Relaxed structures from a DFT study of interstitial H near the interface of HfO2/SiO2 on Si(110)

They can include metastable forms and reference structures, such as a clean host or a free molecule. Learned potentials proposed many of the starting structures, and made any amorphous part.

A periodic cell (H5Hf34O130Si122, charge +1), relaxed in r2SCAN:
291
Lattice="10.8885 0 0 0 11.549 0 -0.6497 0.8591 35.8661" pbc="T T T"
Si 2.391 5.876 0.177
Si 6.694 8.018 0.222
Si 2.501 9.896 0.243
Si 6.692 4.018 0.342
Si 7.991 6.034 0.252
Si 1.161 7.925 0.32
Si 7.898 10.079 0.308
Si 1.204 0.269 0.548
Si 6.482 0.409 0.524
Si 2.562 2.167 0.484
Si 1.085 3.971 0.543
Si 8.038 2.131 0.576
Si 3.904 6.004 2.083
Si 5.291 7.948 2.161
Si 3.862 9.834 2.207
Si 9.306 9.878 2.246
Si 5.319 4.11 2.279
Si 9.303 6.012 2.257
Si 10.701 7.941 2.277
Si 5.164 0.233 2.4
Si 10.72 0.208 2.423
Si 9.405 2.147 2.441
Si 3.916 2.21 2.377
Si 10.671 4.096 2.447
Si 2.57 6.023 4.115
Si 6.594 7.924 4.149
Si 6.62 0.212 4.246
Si 6.637 4.105 4.227
Si 7.986 6.028 4.203
Si 1.164 7.923 4.207
Si 2.544 9.825 4.187
Si 7.973 9.835 4.198
Si 1.22 0.216 4.277
Si 2.52 2.187 4.263
Si 7.956 2.15 4.278
Si 1.189 4.122 4.304
Si 10.704 0.218 6.147
Si 5.263 4.09 6.135
Si 3.894 6.008 6.095
Si 9.341 6.016 6.136
Si 5.26 7.92 6.09
Si 3.912 9.84 6.122
Si 9.341 9.837 6.135
Si 5.259 0.224 6.153
Si 3.913 2.161 6.155
Si 9.351 2.156 6.186
Si 10.706 4.096 6.22
Si 10.722 7.921 6.151
Si 1.21 0.216 8.023
Si 7.972 6.008 8.044
Si 6.593 7.914 8.024
Si 6.615 0.227 8.072
Si 2.557 2.153 8.076
Si 7.984 2.153 8.112
Si 1.195 4.074 8.142
Si 6.621 4.075 8.061
Si 2.564 5.988 8.072
Si 1.212 7.926 8.064
Si 2.569 9.845 8.067
Si 7.959 9.833 8.06
Si 9.399 6.015 9.912
Si 10.682 11.748 9.866
Si 9.39 2.142 10.02
Si 3.881 2.157 10.027
Si 5.298 4.047 10.01
Si 3.906 5.951 10.036
Si -0.154 7.938 9.972
Si 5.237 7.905 9.953
Si 3.9 9.846 10.035
Si 9.336 9.836 9.976
Si 5.258 11.773 9.993
Si -0.176 4.092 10.074
Si 1.112 11.748 11.749
Si 6.845 4.036 11.815
Si 8.081 6.01 11.812
Si 6.693 7.89 11.781
Si 2.355 2.186 11.855
Si 1.235 7.884 11.876
Si 8.022 9.838 11.946
Si 6.659 11.786 11.875
Si 8.103 2.072 11.993
Si 2.536 5.957 11.994
Si 2.512 9.861 11.974
Si 1.018 4.087 12.132
Si 5.359 4.108 13.538
Si 5.139 0.45 13.63
Si 3.816 2.352 13.608
Si 5.372 8.014 13.679
Si -0.129 11.719 13.707
Si 4.056 6.017 13.812
Si 9.278 6.009 13.821
Si -0.075 7.793 13.788
Si 9.49 9.697 13.843
Si 4.09 9.932 13.754
Si 9.227 1.906 14.123
Si 10.444 4.002 14.166
O 1.245 11.85 14.673
H 5.843 0.72 14.887
H 8.287 6.233 14.911
O 6.357 8.333 14.956
O 3.268 2.792 15.139
O 5.62 3.959 15.209
O 0.85 7.814 15.184
O 3.494 5.487 15.307
O 8.759 9.34 15.289
O 8.242 1.474 15.403
O 3.847 9.702 15.381
O 0.274 4.231 15.666
Si 4.094 4.039 15.853
Si 7.276 9.224 15.931
O 6.841 10.781 16.117
Si 1.256 11.536 16.247
O 0.425 10.155 16.403
Si 7.615 0.577 16.625
Si 0.923 8.623 16.573
Si 3.442 9.908 16.91
O 2.697 11.351 16.948
O 0.505 1.159 17.006
Si -0.098 4.502 17.205
O 2.412 8.678 17.21
O 7.197 8.474 17.347
O 4.046 3.922 17.446
O 9.437 5.39 17.365
O 6.533 1.408 17.527
O 8.793 11.645 17.639
O -0.059 8.008 17.673
O 1.103 5.248 18.006
O 10.44 3.175 18.057
O 4.534 9.912 18.109
Si 0.49 1.923 18.404
O 7.072 5.863 18.645
Si 8.664 5.744 18.716
O 1.953 2.297 19.017
Si 6.526 1.788 19.109
O 8.995 7.319 19.18
Hf 6.866 7.918 19.172
Si 10.493 7.997 19.231
O 7.328 3.147 19.349
Hf 3.659 3.701 19.355
Hf 9.136 11.129 19.491
O -0.093 1 19.643
Si 1.282 5.553 19.611
O 4.786 7.883 19.663
Si 4.233 9.458 19.657
O 5.018 2.042 19.755
O 2.869 5.58 19.865
O 7.724 9.611 19.872
O 7.27 0.596 19.972
O 0.615 6.993 19.988
O 10.392 9.437 19.966
O 9.017 4.973 20.1
O 2.736 9.771 20.134
O 0.608 4.378 20.488
O 5.042 4.746 20.514
Hf 7.021 4.53 20.732
O 5.231 10.098 20.756
O 6.713 6.697 21.017
Hf 1.638 1.437 21.067
O 3.012 2.935 21.149
Hf 4.504 6.608 21.407
O 9.052 11.281 21.537
Hf 6.928 10.733 21.588
O 3.203 12.004 21.795
Hf 10.122 4.65 21.928
Hf 4.616 2.081 21.972
O 3.113 7.939 22.033
O 0.745 11.174 21.993
O 6.419 3.033 22.067
O 9.573 7.416 22.085
Hf 2.511 9.97 22.143
Hf 10.017 9.406 22.217
O 8.097 5.001 22.548
O 7.816 9.184 22.58
O 5.69 11.985 22.627
O 9.472 2.849 22.678
O 1.04 2.137 22.826
O 3.424 5.547 22.803
Hf 7.755 7.11 22.802
O 0.966 8.756 22.949
O 0.54 5.528 23.015
O 5.625 7.365 23.12
Hf 10.164 0.853 23.222
Hf 1.811 6.955 23.457
O 3.784 2.865 23.725
Hf 7.616 2.893 23.742
O 3.812 9.988 23.77
O 8.275 0.96 23.927
O 9.805 10.458 23.885
O 6.01 4.65 24.466
Hf 4.042 4.804 24.534
Hf 4.901 8.458 24.628
O 6.319 10.093 24.629
Hf 5.009 11.641 24.564
Hf 1.941 2.269 24.725
O 6.08 1.851 24.791
O 8.358 6.752 24.755
O 3.353 7.074 24.859
O 0.222 1.111 25.01
O 3.168 0.744 25.256
O 2.11 4.248 25.274
O 0.713 6.796 25.379
Hf 8.321 10.534 25.404
O 7.986 3.5 25.653
Hf 7.194 5.447 25.997
O 5.89 7.048 26.018
O 9.803 9.261 26.042
Hf 9.832 7.367 26.119
O 8.896 12.011 26.521
O 4.538 9.19 26.619
O 5.307 11.769 26.642
Hf 6.486 2.326 26.714
O 3.934 5.363 26.673
Hf 1.793 5.66 26.793
O 1.64 2.024 26.883
O 7.4 9.752 27.039
Hf -0.065 12.041 27.043
O 4.451 2.557 27.151
O 8.627 6.148 27.296
Hf 3.307 0.772 27.387
O 1.781 10.823 27.382
O 6.302 4.261 27.462
Hf 4.493 7.288 27.484
O 0.187 4.635 27.558
O 2.481 7.522 27.612
Hf 5.777 10.144 27.915
O -0.101 7.407 28
Hf 1.164 9.016 28.259
O 6.83 1.625 28.514
O -0.362 1.708 28.515
Hf 4.415 4.115 28.454
O 2.494 4.566 28.51
O -0.451 10.458 28.491
Hf 1.069 3.044 28.656
H 7.54 4.362 28.837
Hf 9.793 5.649 28.968
O 5.399 8.446 28.957
O 4.314 11.401 29.016
O 4.9 5.996 29.07
O 2.745 1.903 29.251
O 8.229 4.586 29.48
O 7.964 11.148 29.562
Si 9.467 10.564 29.778
Si 7.29 1.042 29.915
O 0.197 4.302 30.137
O 1.809 8.956 30.067
O 4.896 3.207 30.346
O 9.32 9.074 30.27
Hf 4.122 1.099 30.577
O 8.396 2.028 30.588
O 9.712 6.625 30.698
Hf 5.429 7.138 30.653
O 6.063 0.803 30.929
O 10.186 11.477 30.914
O 7.251 7.625 31.027
Si 8.825 7.861 31.199
O 4.013 8.245 31.424
Si 2.423 8.438 31.488
O 0.455 2.27 31.629
Si 0.11 3.879 31.693
O 5.321 5.432 31.746
Si 5.388 3.851 31.798
Si 8.338 2.853 31.946
O 1.758 7.015 31.888
Si -0.264 0.898 32.079
O 3.142 11.816 32.076
O 9.455 3.964 32.215
O 6.873 3.328 32.312
O 1.135 4.639 32.666
O 9.049 8.354 32.726
O 2.016 9.481 32.651
O 4.354 3.081 32.812
O 9.153 1.474 32.889
Si 2.189 11.014 33.109
O 0.684 11.67 33.089
Si 1.278 6.189 33.181
O -0.199 6.589 33.668
Si 9.579 7.677 34.072
Si 4.305 3.063 34.447
O 2.268 6.426 34.462
Si 8.939 1.285 34.579
O 2.663 11 34.664
O 8.39 6.901 34.845
O 2.764 3.066 34.923
O 5.067 4.42 34.934
H 5.137 8.856 34.9
O 8.188 11.438 34.852
O 5.019 1.706 34.994
O 8.136 2.623 34.962
O 10.248 8.834 34.986
O -0.467 1.346 35.124
H -0.504 4.64 35.268

A periodic cell (H5Hf34O130Si122, charge -1), relaxed in r2SCAN:
291
Lattice="10.8885 0 0 0 11.549 0 -0.6497 0.8591 35.8661" pbc="T T T"
Si 2.384 5.824 0.137
Si 8.002 6.001 0.213
Si 6.681 7.968 0.244
Si 2.526 9.861 0.223
Si 6.736 3.958 0.318
Si 1.173 7.892 0.279
Si 7.874 10.028 0.335
Si 6.467 0.371 0.517
Si 8.071 2.044 0.508
Si 2.553 2.118 0.473
Si 1.077 3.923 0.526
Si 1.198 0.21 0.555
Si 3.901 5.948 2.062
Si 9.314 5.972 2.229
Si 5.279 7.896 2.17
Si 3.86 9.791 2.208
Si 5.34 4.063 2.258
Si 10.713 7.903 2.253
Si 9.306 9.836 2.26
Si 5.156 0.195 2.397
Si 10.735 0.158 2.445
Si 9.409 2.09 2.408
Si 3.913 2.173 2.369
Si 10.669 4.047 2.433
Si 2.571 5.976 4.1
Si 6.593 7.88 4.149
Si 6.62 0.173 4.236
Si 6.642 4.064 4.214
Si 7.993 5.988 4.181
Si 1.166 7.88 4.191
Si 2.546 9.784 4.187
Si 7.973 9.793 4.204
Si 1.225 0.177 4.295
Si 7.964 2.109 4.252
Si 2.523 2.151 4.259
Si 1.183 4.081 4.295
Si 5.261 0.189 6.145
Si 3.915 2.128 6.149
Si 5.269 4.055 6.126
Si 3.892 5.97 6.085
Si 9.339 5.98 6.122
Si 5.261 7.881 6.089
Si 10.724 7.884 6.14
Si 3.913 9.803 6.12
Si 9.339 9.8 6.139
Si 10.704 0.184 6.155
Si 9.348 2.12 6.173
Si 10.704 4.06 6.212
Si 7.972 5.977 8.035
Si 6.59 7.881 8.025
Si 1.208 11.734 8.028
Si 6.612 0.195 8.068
Si 2.558 2.123 8.071
Si 7.983 2.122 8.103
Si 1.191 4.042 8.135
Si 6.62 4.044 8.056
Si 2.563 5.956 8.064
Si 1.21 7.894 8.057
Si 2.569 9.814 8.066
Si 7.958 9.8 8.064
Si 9.396 5.989 9.904
Si 10.681 11.72 9.87
Si 3.877 2.13 10.024
Si 9.386 2.115 10.015
Si 5.296 4.021 10.006
Si 3.901 5.925 10.032
Si -0.154 7.912 9.968
Si 5.234 7.879 9.954
Si 3.894 9.819 10.037
Si 9.332 9.809 9.98
Si 5.255 11.745 9.99
Si -0.178 4.065 10.069
Si 2.348 2.162 11.85
Si 6.841 4.014 11.811
Si 8.079 5.989 11.805
Si 6.69 7.869 11.782
Si 1.104 11.724 11.757
Si 1.228 7.862 11.878
Si 6.655 11.762 11.873
Si 8.099 2.05 11.99
Si 2.532 5.935 11.991
Si 2.508 9.838 11.982
Si 8.023 9.815 11.955
Si 1.011 4.065 12.13
Si 5.353 4.09 13.531
Si 5.133 0.432 13.625
Si 3.809 2.334 13.6
Si 5.377 7.998 13.686
Si -0.138 11.71 13.716
Si 4.055 6.001 13.808
Si 9.272 5.994 13.815
Si -0.078 7.778 13.797
Si 4.089 9.913 13.764
Si 9.485 9.682 13.861
Si 9.21 1.891 14.128
Si 10.432 3.986 14.163
O 1.238 11.86 14.671
H 5.836 0.707 14.881
H 8.272 6.213 14.898
O 6.367 8.325 14.952
O 3.26 2.777 15.124
O 5.611 3.939 15.198
O 0.854 7.797 15.185
O 3.489 5.467 15.295
O 8.756 9.322 15.301
O 8.221 1.471 15.401
O 3.865 9.683 15.39
O 0.256 4.222 15.655
Si 4.087 4.02 15.855
Si 7.27 9.216 15.953
O 6.84 10.779 16.105
Si 1.258 11.534 16.247
O 0.437 10.145 16.374
Si 7.607 0.572 16.64
Si 0.927 8.615 16.575
Si 3.451 9.903 16.921
O 2.706 11.347 16.926
O 0.509 1.147 17.013
Si -0.124 4.495 17.199
O 2.417 8.675 17.207
O 9.406 5.378 17.343
O 4.037 3.905 17.437
O 7.178 8.473 17.362
O 6.525 1.402 17.536
O 8.794 11.64 17.631
O -0.06 8.013 17.67
O 10.424 3.159 18.033
O 1.068 5.257 17.984
O 4.535 9.921 18.116
Si 0.487 1.922 18.414
O 7.06 5.877 18.633
Si 8.65 5.749 18.706
O 1.947 2.303 19.014
Si 6.513 1.794 19.126
O 8.994 7.322 19.161
Hf 6.861 7.924 19.215
Si 10.49 7.996 19.234
O 7.319 3.157 19.34
Hf 3.675 3.71 19.373
Hf 9.119 11.129 19.503
O -0.104 1.004 19.643
Si 1.264 5.536 19.596
O 4.789 7.9 19.672
Si 4.245 9.476 19.679
O 5.01 2.053 19.76
O 2.845 5.564 19.833
O 7.73 9.618 19.875
O 7.264 0.602 19.977
O 0.607 6.982 19.976
O 10.396 9.442 19.955
O 9.013 4.977 20.082
O 2.752 9.817 20.142
O 0.583 4.355 20.457
O 5.043 4.796 20.487
Hf 7.014 4.549 20.727
O 5.257 10.111 20.763
O 6.742 6.712 21.018
Hf 1.63 1.459 21.088
O 3.011 2.962 21.15
Hf 4.528 6.64 21.464
O 9.045 11.288 21.529
Hf 6.929 10.758 21.642
O 3.191 12.039 21.828
Hf 10.123 4.648 21.925
Hf 4.587 2.131 22.049
O 3.121 7.967 22.01
O 0.742 11.205 21.996
O 6.383 3.08 22.057
O 9.576 7.422 22.081
Hf 10.015 9.417 22.216
Hf 2.519 9.991 22.169
O 8.101 5.008 22.532
O 7.825 9.179 22.574
O 5.668 12.014 22.625
O 9.454 2.856 22.669
O 1.029 2.187 22.823
O 3.466 5.576 22.83
Hf 7.78 7.095 22.853
O 0.971 8.773 22.929
O 0.569 5.526 22.971
O 5.659 7.407 23.108
Hf 10.169 0.882 23.231
Hf 1.821 6.964 23.464
Hf 7.581 2.916 23.743
O 3.763 2.932 23.756
O 3.82 9.999 23.777
O 8.255 0.957 23.904
O 9.796 10.476 23.866
O 6.043 4.704 24.524
Hf 4.086 4.895 24.625
O 6.341 10.151 24.595
Hf 4.979 11.665 24.585
Hf 4.968 8.475 24.666
O 6.044 1.873 24.758
Hf 1.926 2.356 24.759
O 8.454 6.733 24.765
O 3.401 7.137 24.823
O 0.206 1.143 25.001
O 3.142 0.79 25.252
O 2.096 4.332 25.311
O 0.734 6.896 25.304
Hf 8.313 10.644 25.394
O 7.966 3.462 25.618
O 5.93 7.079 26.013
Hf 9.851 7.542 26.096
O 9.869 9.434 26.069
Hf 7.37 5.413 26.189
O 8.872 12.112 26.513
O 4.595 9.262 26.62
O 5.303 11.843 26.645
Hf 6.413 2.383 26.71
O 3.865 5.478 26.702
O 1.588 2.052 26.869
Hf 1.708 5.813 26.859
O 7.405 9.869 27.023
O 4.357 2.612 27.122
Hf -0.094 12.048 27.051
Hf 3.266 0.822 27.4
O 6.15 4.318 27.362
O 8.501 6.721 27.4
O 1.765 10.853 27.386
H 8.541 4.494 27.535
O 0.124 4.68 27.516
Hf 4.563 7.343 27.489
O 2.565 7.648 27.63
O 0.087 7.333 27.841
Hf 5.794 10.227 27.941
Hf 1.169 9.056 28.261
Hf 4.348 4.191 28.421
O -0.384 1.71 28.517
O 6.74 1.796 28.541
O 2.422 4.634 28.515
O -0.49 10.432 28.506
Hf 1.009 3.097 28.647
Hf 9.559 5.598 28.793
O 5.46 8.514 28.975
O 4.302 11.458 29.008
O 4.921 6.049 29.065
O 2.668 1.907 29.229
O 8.024 11.419 29.524
Si 9.431 10.655 29.793
Si 7.287 1.254 29.946
O 8.079 4.764 29.899
O 0.067 4.284 30.087
O 1.713 8.996 30.101
O 4.691 3.315 30.328
O 8.926 9.235 30.272
O 9.698 6.81 30.425
Hf 4.101 1.167 30.571
O 8.317 2.268 30.643
Hf 5.361 7.202 30.666
O 6.029 0.935 30.912
O 10.326 11.432 30.89
Si 8.754 7.888 31.122
Si 8.109 3.799 31.164
O 7.196 7.478 31.195
O 3.976 8.389 31.373
Si 2.384 8.487 31.495
O 0.378 2.287 31.647
Si 0 3.875 31.662
Si 5.163 4.042 31.745
O 4.802 5.589 31.756
O 1.767 7.044 31.9
O 6.741 3.85 32.031
Si -0.274 0.872 32.111
O 3.25 11.792 32.096
O 9.369 4.099 32.171
O 1.097 4.634 32.59
O 9.142 8.328 32.645
O 2.006 9.495 32.696
O 4.347 3.086 32.812
O 9.233 1.099 32.925
Si 1.28 6.154 33.14
Si 2.252 11.033 33.114
O 0.808 11.75 33.099
O -0.176 6.561 33.697
Si 9.597 7.668 34.015
Si 4.306 3.04 34.433
O 2.273 6.351 34.443
Si 8.933 1.147 34.494
O 2.731 10.981 34.686
O 8.376 6.931 34.794
O 8.108 2.483 34.917
O 2.767 3.043 34.93
O 5.066 4.391 34.946
H 5.117 8.815 34.929
O 8.162 11.321 34.907
O 5 1.678 34.999
O 10.252 8.814 34.965
O -0.539 1.266 35.228
H -0.529 4.584 35.267

A periodic cell (H5Hf34O130Si122, charge -1), relaxed in r2SCAN:
291
Lattice="10.8885 0 0 0 11.549 0 -0.6497 0.8591 35.8661" pbc="T T T"
Si 2.418 5.89 0.157
Si 2.606 9.909 0.186
Si 8.056 6.007 0.331
Si 1.203 7.959 0.281
Si 6.749 7.985 0.256
Si 7.925 10.061 0.317
Si 6.791 3.984 0.403
Si 6.522 0.407 0.524
Si 8.139 2.066 0.507
Si 2.594 2.172 0.492
Si 1.121 3.98 0.538
Si 1.264 0.246 0.551
Si 3.946 5.983 2.079
Si 5.334 7.924 2.178
Si 3.909 9.817 2.202
Si 5.374 4.086 2.31
Si 9.368 6.007 2.314
Si 10.761 7.945 2.273
Si 9.35 9.872 2.26
Si 5.207 0.221 2.405
Si 9.47 2.109 2.412
Si 3.953 2.195 2.393
Si 10.801 0.178 2.45
Si 10.716 4.076 2.451
Si 2.615 5.999 4.116
Si 6.662 0.196 4.25
Si 8.031 6.014 4.238
Si 1.214 7.908 4.21
Si 6.636 7.907 4.167
Si 2.599 9.806 4.193
Si 8.019 9.819 4.21
Si 1.271 0.191 4.312
Si 8.013 2.128 4.256
Si 2.565 2.166 4.282
Si 1.231 4.099 4.311
Si 6.688 4.084 4.253
Si 3.935 5.985 6.101
Si 5.302 7.898 6.105
Si 3.956 9.819 6.132
Si 5.304 0.204 6.161
Si 10.745 0.196 6.169
Si 3.956 2.14 6.171
Si 9.389 2.133 6.183
Si 5.309 4.068 6.155
Si 10.746 4.073 6.226
Si 9.383 5.996 6.162
Si 10.766 7.902 6.157
Si 9.378 9.815 6.151
Si 6.628 7.889 8.041
Si 1.244 11.74 8.044
Si 6.651 0.203 8.085
Si 2.594 2.128 8.088
Si 8.022 2.129 8.114
Si 6.658 4.051 8.083
Si 2.6 5.963 8.076
Si 8.01 5.985 8.065
Si 1.249 7.904 8.075
Si 2.607 9.823 8.076
Si 7.995 9.808 8.076
Si 1.229 4.049 8.151
Si 9.431 5.991 9.93
Si -0.174 11.72 9.885
Si 3.909 2.128 10.041
Si 9.421 2.115 10.028
Si 5.328 4.018 10.027
Si 3.934 5.924 10.044
Si -0.12 7.915 9.984
Si 5.266 7.879 9.965
Si 3.929 9.82 10.048
Si 9.364 9.81 9.995
Si 5.29 11.746 10.006
Si -0.145 4.065 10.084
Si 6.874 4.003 11.832
Si 8.101 5.983 11.82
Si 6.715 7.864 11.796
Si 1.137 11.714 11.771
Si 2.376 2.155 11.863
Si 1.258 7.86 11.895
Si 6.685 11.758 11.892
Si 8.136 2.039 12.004
Si 2.556 5.929 11.995
Si 2.545 9.832 11.993
Si 8.048 9.807 11.967
Si 1.039 4.058 12.145
Si 5.379 4.083 13.545
Si 5.163 0.427 13.646
Si 3.837 2.326 13.61
Si 5.395 7.985 13.697
Si -0.103 11.667 13.731
Si 4.074 5.992 13.808
Si 9.29 5.971 13.825
Si -0.062 7.752 13.805
Si 4.117 9.906 13.783
Si 9.498 9.653 13.877
Si 9.255 1.86 14.139
Si 10.455 3.967 14.177
O 1.276 11.767 14.688
H 5.86 0.726 14.899
H 8.3 6.194 14.916
O 6.375 8.278 14.979
O 3.279 2.771 15.131
O 5.627 3.94 15.214
O 0.85 7.755 15.203
O 3.5 5.463 15.292
O 8.765 9.282 15.314
O 8.259 1.428 15.403
O 3.869 9.673 15.403
O 0.262 4.216 15.676
Si 4.097 4.02 15.859
Si 7.279 9.179 15.97
O 6.846 10.744 16.093
Si 1.262 11.469 16.27
O 0.429 10.09 16.419
Si 7.625 0.53 16.63
Si 0.925 8.557 16.6
Si 3.453 9.845 16.939
O 0.499 1.11 16.982
O 2.695 11.284 16.983
Si -0.146 4.46 17.217
O 2.426 8.607 17.202
O 4.036 3.914 17.441
O 9.384 5.34 17.364
O 7.181 8.453 17.387
O 6.546 1.379 17.512
O 8.791 11.577 17.634
O -0.05 7.942 17.699
O 10.38 3.107 18.015
O 1.045 5.195 18.03
O 4.546 9.83 18.127
Si 0.456 1.878 18.385
O 7.029 5.836 18.647
Si 8.619 5.702 18.726
O 1.913 2.281 18.979
Si 6.519 1.755 19.102
O 8.966 7.277 19.172
Hf 6.828 7.867 19.228
Si 10.466 7.939 19.257
O 7.308 3.117 19.353
Hf 3.634 3.696 19.365
Hf 9.101 11.06 19.509
O -0.124 0.949 19.613
Si 1.219 5.474 19.646
O 4.998 2.013 19.711
O 4.772 7.803 19.703
Si 4.229 9.373 19.684
O 2.802 5.513 19.89
O 7.709 9.554 19.919
O 7.237 0.548 19.958
O 0.555 6.915 20.021
O 10.374 9.389 19.965
O 8.979 4.939 20.106
O 2.721 9.681 20.106
O 0.538 4.284 20.491
O 5.007 4.713 20.544
Hf 6.992 4.489 20.767
O 5.229 10.036 20.765
Hf 1.59 1.418 21.042
O 6.701 6.649 21.049
O 2.976 2.913 21.121
O 9.021 11.242 21.531
Hf 4.495 6.551 21.556
Hf 6.901 10.706 21.642
O 3.165 11.962 21.657
Hf 4.599 2.022 21.896
Hf 10.088 4.642 21.963
O 3.081 7.875 22.031
O 0.712 11.146 21.964
O 6.392 3 22.082
O 9.514 7.399 22.105
Hf 2.468 9.944 22.111
Hf 9.995 9.381 22.257
O 8.059 4.981 22.559
O 5.632 11.97 22.601
O 9.452 2.861 22.737
O 7.778 9.179 22.661
O 0.999 2.103 22.794
Hf 7.714 7.081 22.859
O 0.944 8.724 22.927
O 0.543 5.518 22.982
O 3.497 5.518 23.033
O 5.608 7.414 23.125
Hf 10.12 0.834 23.213
Hf 1.818 6.942 23.513
O 3.754 2.645 23.68
O 3.777 10.061 23.671
Hf 7.583 2.895 23.805
O 8.218 0.929 23.859
O 9.798 10.454 23.893
O 5.992 4.639 24.466
Hf 4.828 8.538 24.616
O 6.213 10.214 24.648
Hf 4.89 11.742 24.558
Hf 1.831 2.232 24.726
Hf 4.047 4.447 24.696
O 6.091 1.834 24.799
O 8.312 6.655 24.776
O 3.2 7.431 24.919
O 0.156 1.102 24.98
O 3.003 0.671 25.247
O 1.965 4.25 25.199
O 0.604 6.799 25.347
Hf 8.219 10.566 25.39
O 7.907 3.518 25.707
O 5.834 7.103 25.989
O 9.556 9.172 25.987
Hf 7.104 5.436 26.062
Hf 9.737 7.318 26.151
O 8.948 11.993 26.427
O 4.121 2.883 26.527
O 3.808 5.46 26.563
O 4.443 9.283 26.575
Hf 1.696 5.674 26.733
O 5.153 11.947 26.668
O 1.475 2.075 26.846
Hf 6.271 2.365 26.778
O 7.271 10.004 27.099
Hf -0.11 12.068 27.068
Hf 3.205 0.915 27.361
O 6.123 4.302 27.444
O 8.498 6.178 27.384
Hf 4.385 7.328 27.406
O 1.742 10.893 27.385
O 0.034 4.711 27.536
O 2.373 7.546 27.58
Hf 5.587 10.238 27.904
O -0.193 7.477 28.019
O 7.267 1.61 28.279
Hf 1.14 9.067 28.251
Hf 4.273 4.084 28.364
O 2.357 4.627 28.408
O -0.442 1.73 28.542
H 5.036 2.233 28.476
O -0.485 10.445 28.493
Hf 0.931 3.126 28.635
O 5.305 8.493 28.868
Hf 9.73 5.752 29.002
O 4.758 6.03 28.999
O 4.137 11.434 28.986
O 2.677 2.058 29.124
Si 7.475 1.228 29.815
O 8.199 4.727 29.778
O 8.169 11.319 29.807
Si 9.633 10.679 29.908
O 1.796 9.02 30.047
O 0.144 4.4 30.116
Hf 4.155 1.289 30.438
O 4.56 3.462 30.399
Hf 5.373 7.226 30.542
O 9.416 9.241 30.532
O 6.079 1.052 30.617
O 8.404 2.275 30.611
O 9.753 6.77 30.71
O 7.248 7.663 30.87
O -0.282 11.547 30.869
Si 8.163 3.801 31.091
Si 8.791 7.944 31.227
O 4.062 8.442 31.335
Si 2.475 8.578 31.459
O 0.467 2.406 31.65
Si 0.047 3.976 31.693
Si 5.184 4.145 31.755
O 4.925 5.712 31.792
O 6.777 3.892 31.907
O 1.844 7.154 31.917
Si -0.126 0.969 32.129
O 9.39 4.142 32.136
O 3.381 11.948 32.066
O 1.122 4.75 32.621
O 2.109 9.648 32.606
O 8.835 8.263 32.824
O 9.353 1.126 32.916
O 4.433 3.22 32.879
Si 1.325 6.275 33.15
Si 2.4 11.163 33.084
O 0.966 11.909 33.144
O -0.137 6.705 33.66
Si 9.575 7.688 34.108
Si 8.991 1.18 34.478
Si 4.362 3.128 34.482
O 2.306 6.444 34.46
O 2.849 11.02 34.668
O 8.158 2.518 34.899
H 5.191 8.792 34.937
O 8.198 11.362 34.878
O 5.045 1.751 35.027
O 2.816 3.117 34.957
O 5.109 4.471 35.031
O 8.517 6.837 34.989
O 10.247 8.881 34.991
O -0.505 1.293 35.255
H -0.469 4.646 35.264
